Relaxed structures: P-421m BaS3(101) on I-42d CuGaSe2(101)

2 cells of BaS3(101) on 3 of CuGaSe2(101), with [010] along [11-1]; the film is strained by −1.1% and −4.8% in the plane and +2.4% along its normal. The learned potential PET-MAD placed the film on the substrate, for up to three pairs of terminations. DFT then relaxed up to 6 Å on each side of the interface, with the rest of the substrate held and the rest of the film rigid, and the same atoms of each slab alone.

The interface (24 Ba, 30 Cu, 30 Ga, 72 S and 60 Se atoms), relaxed in r2SCAN+rVV10:
216
Lattice="-2.7971 6.1885 0 -13.9858 -6.1885 0 0 0 60.48" pbc="T T F"
Se -15.368 -0.883 6.769
Se -9.774 -0.883 6.769
Se -4.179 -0.883 6.769
Se -12.672 -3.274 7.78
Se -9.874 2.914 7.78
Se -4.28 2.914 7.78
Ga -14.379 0.838 7.957
Ga -8.784 0.838 7.957
Ga -3.19 0.838 7.957
Ga -11.201 -1.532 8.554
Ga -5.606 -1.532 8.554
Ga -2.809 4.657 8.554
Se -12.502 0.423 9.333
Se -6.907 0.423 9.333
Se -1.313 0.423 9.333
Cu -13.873 -3.852 9.773
Cu -11.076 2.336 9.773
Cu -5.482 2.336 9.773
Se -15.382 -2.083 10.47
Se -9.787 -2.083 10.47
Se -6.99 4.105 10.47
Cu -14.018 -0.21 11.086
Cu -8.424 -0.21 11.086
Cu -2.829 -0.21 11.086
Se -12.592 -4.522 11.705
Se -9.795 1.666 11.705
Se -4.201 1.666 11.705
Ga -11.189 -2.662 12.345
Ga -8.392 3.527 12.345
Ga -2.797 3.527 12.345
Se -12.609 -0.798 12.969
Se -7.015 -0.798 12.969
Se -4.217 5.39 12.969
Ga -13.986 -5.124 13.593
Ga -11.189 1.065 13.593
Ga -5.594 1.065 13.593
Se -9.79 -3.251 14.236
Se -6.993 2.938 14.236
Se -1.399 2.938 14.236
Cu -13.986 -1.397 14.841
Cu -8.392 -1.397 14.841
Cu -5.594 4.791 14.841
Se -15.363 0.466 15.464
Se -9.768 0.466 15.464
Se -4.174 0.466 15.464
Cu -11.189 -3.859 16.088
Cu -8.392 2.329 16.088
Cu -2.797 2.329 16.088
Se -12.587 -2.006 16.693
Se -6.993 -2.006 16.693
Se -4.196 4.183 16.693
Ga -11.189 -0.133 17.336
Ga -5.594 -0.133 17.336
Ga -2.797 6.055 17.336
Se -12.609 1.73 17.96
Se -7.014 1.73 17.96
Se -1.42 1.73 17.96
Ga -13.986 -2.595 18.583
Ga -8.392 -2.595 18.583
Ga -5.594 3.593 18.583
Se -15.384 -0.722 19.226
Se -9.79 -0.722 19.226
Se -4.196 -0.722 19.226
Cu -13.986 1.131 19.831
Cu -8.392 1.131 19.831
Cu -2.797 1.131 19.831
Se -12.566 -3.194 20.455
Se -9.768 2.994 20.455
Se -4.174 2.994 20.455
Cu -11.189 -1.331 21.078
Cu -5.594 -1.331 21.078
Cu -2.797 4.858 21.078
Se -12.587 0.523 21.683
Se -6.993 0.523 21.683
Se -1.399 0.523 21.683
Ga -13.986 -3.793 22.326
Ga -11.189 2.396 22.326
Ga -5.594 2.396 22.326
Se -15.406 -1.93 22.95
Se -9.812 -1.93 22.95
Se -7.014 4.259 22.95
Ga -13.986 -0.066 23.574
Ga -8.392 -0.066 23.574
Ga -2.797 -0.066 23.574
Se -12.587 -4.382 24.217
Se -9.79 1.806 24.217
Se -4.196 1.806 24.217
Cu -11.189 -2.529 24.821
Cu -8.392 3.66 24.821
Cu -2.797 3.66 24.821
Se -12.566 -0.665 25.445
Se -6.971 -0.665 25.445
Se -4.174 5.523 25.445
Cu -13.991 -4.98 26.064
Cu -11.191 1.191 26.072
Cu -5.563 1.171 26.087
Se -9.82 -3.155 26.656
Se -15.358 -3.11 26.66
Se -6.991 3.007 26.66
Ga -8.41 -1.311 27.276
Ga -14.005 -1.221 27.325
Ga -5.558 4.849 27.303
Se -9.8 0.568 27.916
Se -4.064 0.619 27.877
Se -12.638 -5.545 27.96
Ga -11.186 -3.682 28.596
Ga -8.339 2.39 28.602
Ga -2.595 2.445 28.659
Se -6.914 -1.852 29.104
Se -4.112 4.334 29.185
Se -12.669 -1.839 29.279
Cu -5.817 0.251 29.314
Cu -11.575 0.253 29.402
Cu -13.976 -5.944 29.906
Cu -5.554 2.719 29.853
Se -9.877 -4.195 30.507
Se -7.306 1.521 30.616
Cu -14.572 -2.353 30.678
Se -1.62 1.751 30.687
Cu -8.048 -2.86 30.913
S -15.433 -0.515 31.487
S -6.594 -2.404 32.456
Ba -6.328 3.627 33.07
Ba -13.173 0.483 33.241
S -16.175 -0.675 33.482
S -10.084 0.645 33.673
S -4.594 0.749 33.748
S -11.601 -2.401 33.832
S -3.195 3.746 33.757
S -2.625 0.209 34.046
S -9.271 2.473 34.128
S -9.633 -2.865 34.172
Ba -14.579 -3.734 34.774
Ba -7.553 -0.631 34.879
S -5.492 1.655 35.389
S -12.51 -1.541 35.495
S -11.701 -4.835 36.124
S -4.698 -1.684 36.096
Ba -11.416 1.334 36.634
Ba -4.462 4.422 36.664
S -15.331 -1.735 37.397
S -9.706 -1.572 37.432
S -8.315 1.392 37.412
S -2.731 1.532 37.412
S -7.719 -2.058 37.747
S -14.362 0.06 37.728
S -0.735 1.042 37.675
S -7.371 3.209 37.705
Ba -12.592 -2.906 38.503
Ba -5.599 0.188 38.503
S -10.589 -0.611 39.036
S -3.596 2.484 39.036
S -9.805 -3.983 39.742
S -2.813 -0.889 39.742
Ba -9.534 2.16 40.275
Ba -2.541 5.254 40.275
S -13.413 -0.89 41.037
S -6.42 2.205 41.037
S -14.789 -3.825 41.087
S -7.796 -0.731 41.087
S -12.463 0.914 41.347
S -5.47 4.008 41.347
S -12.805 -4.344 41.398
S -5.812 -1.249 41.398
Ba -10.713 -2.075 42.148
Ba -3.72 1.019 42.148
S -8.71 0.221 42.68
S -1.717 3.315 42.68
S -7.926 -3.152 43.387
S -0.933 -0.058 43.387
Ba -14.647 -0.103 43.92
Ba -7.654 2.992 43.92
S -12.91 -2.993 44.732
S -11.534 -0.058 44.682
S -5.917 0.101 44.732
S -4.541 3.036 44.682
S -10.926 -3.512 45.043
S -3.933 -0.418 45.043
S -10.584 1.745 44.992
S -3.591 4.84 44.992
Ba -8.834 -1.243 45.793
Ba -1.841 1.851 45.793
S -13.823 -2.042 46.325
S -6.831 1.052 46.325
S -13.04 -5.415 47.031
S -6.047 -2.32 47.031
Ba -12.768 0.729 47.565
Ba -5.775 3.823 47.565
S -9.655 0.773 48.326
S -2.662 3.868 48.326
S -11.044 -2.173 48.364
S -4.051 0.921 48.364
S -15.698 -0.509 48.644
S -8.706 2.585 48.644
S -9.058 -2.661 48.678
S -2.065 0.433 48.678
Ba -13.964 -3.521 49.449
Ba -6.971 -0.427 49.449
S -11.946 -1.213 49.96
S -4.953 1.881 49.96
S -11.064 -4.575 50.606
S -4.071 -1.481 50.606
Ba -10.755 1.56 51.244
Ba -3.762 4.654 51.244
S -14.706 -1.413 52.078
S -9.239 -1.276 52.054
S -7.713 1.681 52.078
S -2.246 1.819 52.054
S -13.792 0.415 52.292
S -6.799 3.509 52.292
S -14.259 -4.915 52.407
S -7.266 -1.821 52.407
Ba -12.031 -2.674 52.858
Ba -5.038 0.42 52.858
S -10.116 -0.407 53.707
S -3.123 2.687 53.707

The strained slab of P-421m BaS3(101) alone (24 Ba and 72 S atoms), relaxed in r2SCAN+rVV10:
96
Lattice="-2.7971 6.1885 0 -13.9858 -6.1885 0 0 0 34.56" pbc="T T F"
S -13.477 -5.609 6.629
S -6.483 -2.514 6.629
Ba -13.317 0.451 7.456
Ba -6.324 3.545 7.456
S -10.14 0.607 7.923
S -3.147 3.701 7.923
S -11.666 -2.38 8.035
S -4.673 0.714 8.035
S -9.687 -2.908 8.244
S -2.694 0.186 8.245
S -16.235 -0.652 8.286
S -9.242 2.441 8.286
Ba -14.552 -3.826 9.068
Ba -7.559 -0.732 9.068
S -12.515 -1.508 9.712
S -5.522 1.586 9.712
S -11.664 -4.811 10.361
S -4.671 -1.716 10.361
Ba -11.392 1.323 10.86
Ba -4.399 4.417 10.861
S -15.306 -1.729 11.656
S -9.7 -1.581 11.677
S -8.313 1.366 11.656
S -2.707 1.514 11.677
S -7.71 -2.071 11.975
S -14.339 0.074 11.964
S -0.718 1.023 11.975
S -7.347 3.168 11.964
Ba -12.581 -2.916 12.752
Ba -5.588 0.178 12.752
S -10.578 -0.62 13.284
S -3.585 2.474 13.284
S -9.794 -3.993 13.99
S -2.802 -0.898 13.99
Ba -9.523 2.151 14.524
Ba -2.53 5.245 14.524
S -14.778 -3.834 15.336
S -13.402 -0.899 15.285
S -7.785 -0.74 15.336
S -6.41 2.195 15.285
S -12.794 -4.353 15.646
S -5.801 -1.259 15.646
S -12.452 0.905 15.595
S -5.459 3.999 15.595
Ba -10.702 -2.084 16.396
Ba -3.709 1.01 16.396
S -8.699 0.212 16.929
S -1.706 3.306 16.929
S -7.915 -3.161 17.635
S -0.922 -0.067 17.635
Ba -14.636 -0.112 18.168
Ba -7.644 2.982 18.168
S -11.523 -0.067 18.93
S -4.53 3.027 18.93
S -12.899 -3.003 18.981
S -5.906 0.092 18.981
S -10.573 1.736 19.24
S -3.58 4.83 19.24
S -10.915 -3.521 19.291
S -3.922 -0.427 19.291
Ba -8.823 -1.253 20.041
Ba -1.83 1.841 20.041
S -13.812 -2.051 20.573
S -6.82 1.043 20.573
S -13.029 -5.424 21.28
S -6.036 -2.33 21.28
Ba -12.757 0.72 21.813
Ba -5.764 3.814 21.813
S -11.033 -2.182 22.612
S -9.644 0.764 22.575
S -4.04 0.912 22.612
S -2.651 3.858 22.575
S -9.047 -2.671 22.926
S -15.687 -0.519 22.892
S -2.054 0.424 22.926
S -8.695 2.576 22.892
Ba -13.953 -3.531 23.697
Ba -6.96 -0.436 23.697
S -11.935 -1.223 24.208
S -4.942 1.872 24.208
S -11.053 -4.584 24.854
S -4.06 -1.49 24.854
Ba -10.744 1.55 25.492
Ba -3.751 4.644 25.492
S -14.695 -1.422 26.326
S -9.228 -1.285 26.302
S -7.702 1.672 26.326
S -2.235 1.809 26.302
S -13.781 0.406 26.54
S -6.788 3.5 26.54
S -14.248 -4.924 26.655
S -7.255 -1.83 26.655
Ba -12.02 -2.684 27.106
Ba -5.027 0.41 27.106
S -10.105 -0.417 27.955
S -3.112 2.678 27.955

The interface (24 Ba, 30 Cu, 30 Ga, 72 S and 60 Se atoms), relaxed in r2SCAN+rVV10:
216
Lattice="-2.7971 6.1885 0 -13.9858 -6.1885 0 0 0 60.48" pbc="T T F"
Se -12.968 1.667 6.694
Se -7.374 1.667 6.694
Se -1.78 1.667 6.694
Cu -14.066 -5.806 7.384
Cu -11.269 0.382 7.384
Cu -5.675 0.382 7.384
Cu -14.308 -3.24 7.98
Cu -8.714 -3.24 7.98
Cu -5.917 2.949 7.98
Se -15.28 -0.962 8.277
Se -9.686 -0.962 8.277
Se -4.092 -0.962 8.277
Ga -13.901 1.01 8.786
Ga -8.307 1.01 8.786
Ga -2.712 1.01 8.786
Se -12.566 -3.348 9.53
Se -9.768 2.841 9.53
Se -4.174 2.84 9.53
Ga -11.184 -1.436 10.127
Ga -5.59 -1.436 10.127
Ga -2.793 4.752 10.127
Se -12.591 0.419 10.765
Se -6.996 0.419 10.765
Se -1.402 0.419 10.765
Cu -13.991 -3.923 11.369
Cu -11.194 2.265 11.369
Cu -5.6 2.265 11.369
Se -15.363 -2.063 11.992
Se -9.768 -2.063 11.992
Se -6.971 4.126 11.992
Cu -13.986 -0.2 12.616
Cu -8.392 -0.199 12.616
Cu -2.797 -0.199 12.616
Se -12.587 -4.535 13.221
Se -9.79 1.654 13.221
Se -4.196 1.654 13.221
Ga -11.189 -2.662 13.864
Ga -8.392 3.527 13.864
Ga -2.797 3.527 13.864
Se -12.609 -0.798 14.488
Se -7.015 -0.798 14.488
Se -4.217 5.39 14.488
Ga -13.986 -5.124 15.111
Ga -11.189 1.065 15.111
Ga -5.594 1.065 15.111
Se -9.79 -3.251 15.754
Se -6.993 2.938 15.754
Se -1.399 2.938 15.754
Cu -13.986 -1.397 16.359
Cu -8.392 -1.397 16.359
Cu -5.594 4.791 16.359
Se -15.363 0.466 16.983
Se -9.768 0.466 16.983
Se -4.174 0.466 16.983
Cu -11.189 -3.859 17.606
Cu -8.392 2.329 17.606
Cu -2.797 2.329 17.606
Se -12.587 -2.006 18.211
Se -6.993 -2.006 18.211
Se -4.196 4.183 18.211
Ga -11.189 -0.133 18.854
Ga -5.594 -0.133 18.854
Ga -2.797 6.055 18.854
Se -12.609 1.73 19.478
Se -7.014 1.73 19.478
Se -1.42 1.73 19.478
Ga -13.986 -2.595 20.102
Ga -8.392 -2.595 20.102
Ga -5.594 3.593 20.102
Se -15.384 -0.722 20.745
Se -9.79 -0.722 20.745
Se -4.196 -0.722 20.745
Cu -13.986 1.131 21.349
Cu -8.392 1.131 21.349
Cu -2.797 1.131 21.349
Se -12.566 -3.194 21.973
Se -9.768 2.994 21.973
Se -4.174 2.994 21.973
Cu -11.189 -1.331 22.597
Cu -5.594 -1.331 22.597
Cu -2.797 4.858 22.597
Se -12.587 0.523 23.201
Se -6.993 0.523 23.201
Se -1.399 0.523 23.201
Ga -13.986 -3.793 23.844
Ga -11.189 2.396 23.844
Ga -5.594 2.396 23.844
Se -15.406 -1.93 24.468
Se -9.812 -1.93 24.468
Se -7.014 4.259 24.468
Ga -13.986 -0.066 25.092
Ga -8.392 -0.066 25.092
Ga -2.797 -0.066 25.092
Se -9.759 1.817 25.723
Se -4.189 1.804 25.73
Se -12.607 -4.404 25.753
Cu -2.85 3.702 26.331
Cu -11.198 -2.553 26.356
Cu -8.353 3.666 26.402
Se -12.57 -0.659 26.934
Se -6.966 -0.653 26.965
Se -4.199 5.563 27.009
Cu -11.054 1.095 27.607
Cu -5.451 1.091 27.645
Cu -13.923 -4.994 27.712
Se -9.639 -3.169 28.064
Se -6.809 3.041 28.127
Se -1.426 3.046 28.142
Ga -14.079 -1.221 28.745
Ga -8.349 -1.208 28.894
Ga -2.791 -1.163 28.962
Ga -11.555 -3.638 29.314
Ga -8.753 2.6 29.373
Se -9.853 0.534 29.58
Se -4.234 0.648 29.647
Se -15.46 0.526 29.654
Ga -2.828 2.607 30.071
Se -12.583 -1.91 30.457
Se -6.933 -1.929 30.65
Se -4.16 4.458 30.789
S -1.608 2.026 31.989
S -9.019 -0.979 32.735
Ba -5.059 2.094 33.035
Ba -11.966 -0.804 33.355
S -2.076 3.233 33.627
S -15.177 -1.101 33.652
S -3.893 -1.141 33.736
S -8.147 2.12 33.747
S -10.876 -4.206 33.933
S -5.845 -0.627 34.13
S -12.848 -3.677 34.163
S -9.078 0.351 34.306
Ba -0.97 0.294 34.833
Ba -7.923 -2.817 34.961
S -5.711 4.165 35.35
S -12.826 1.105 35.61
S -3.811 1.305 36.121
S -10.801 -1.76 36.22
Ba -6.871 1.39 36.644
Ba -13.868 -1.734 36.722
S -2.983 4.411 37.417
S -12.78 -5.026 37.479
S -5.769 -1.907 37.494
S -9.963 1.336 37.525
S -3.933 2.599 37.73
S -7.754 -1.408 37.8
S -10.931 -0.464 37.83
S -0.789 1.651 37.763
Ba -9.892 -3.675 38.565
Ba -2.899 -0.581 38.565
S -14.692 0.217 39.097
S -7.699 3.311 39.097
S -12.678 -2.598 39.803
S -5.686 0.496 39.803
Ba -8.755 0.541 40.337
Ba -1.762 3.635 40.337
S -7.695 -2.757 41.149
S -0.702 0.337 41.149
S -11.868 0.496 41.098
S -4.875 3.59 41.098
S -12.818 -1.307 41.409
S -5.825 1.787 41.409
S -9.679 -2.238 41.459
S -2.686 0.856 41.459
Ba -11.771 -4.507 42.21
Ba -4.778 -1.413 42.21
S -9.578 2.48 42.742
S -2.586 5.574 42.742
S -14.557 -3.43 43.448
S -7.565 -0.336 43.448
Ba -10.634 -0.291 43.982
Ba -3.641 2.804 43.982
S -13.747 -0.335 44.743
S -6.754 2.759 44.743
S -9.574 -3.588 44.794
S -2.581 -0.494 44.794
S -11.558 -3.07 45.104
S -14.697 -2.139 45.053
S -4.565 0.025 45.104
S -7.704 0.955 45.053
Ba -13.65 -5.338 45.854
Ba -6.657 -2.244 45.854
S -11.458 1.649 46.387
S -4.465 4.743 46.387
S -9.444 -1.167 47.093
S -2.451 1.927 47.093
Ba -12.513 -1.122 47.626
Ba -5.52 1.972 47.626
S -11.44 -4.409 48.425
S -4.447 -1.314 48.425
S -15.626 -1.167 48.388
S -8.633 1.927 48.388
S -13.426 -3.92 48.739
S -6.433 -0.826 48.739
S -9.583 0.116 48.705
S -2.59 3.21 48.705
Ba -8.52 -3.06 49.511
Ba -1.527 0.034 49.511
S -13.335 0.82 50.021
S -6.343 3.914 50.021
S -11.42 -2.007 50.667
S -4.427 1.087 50.667
Ba -14.526 -1.953 51.305
Ba -7.533 1.141 51.305
S -13.245 -5.306 52.116
S -6.252 -2.212 52.116
S -10.575 1.02 52.139
S -3.582 4.114 52.139
S -11.489 -0.808 52.353
S -4.496 2.286 52.353
S -8.225 -1.667 52.468
S -1.232 1.427 52.468
Ba -10.453 -3.907 52.919
Ba -3.46 -0.813 52.919
S -15.165 0.014 53.768
S -8.172 3.108 53.768
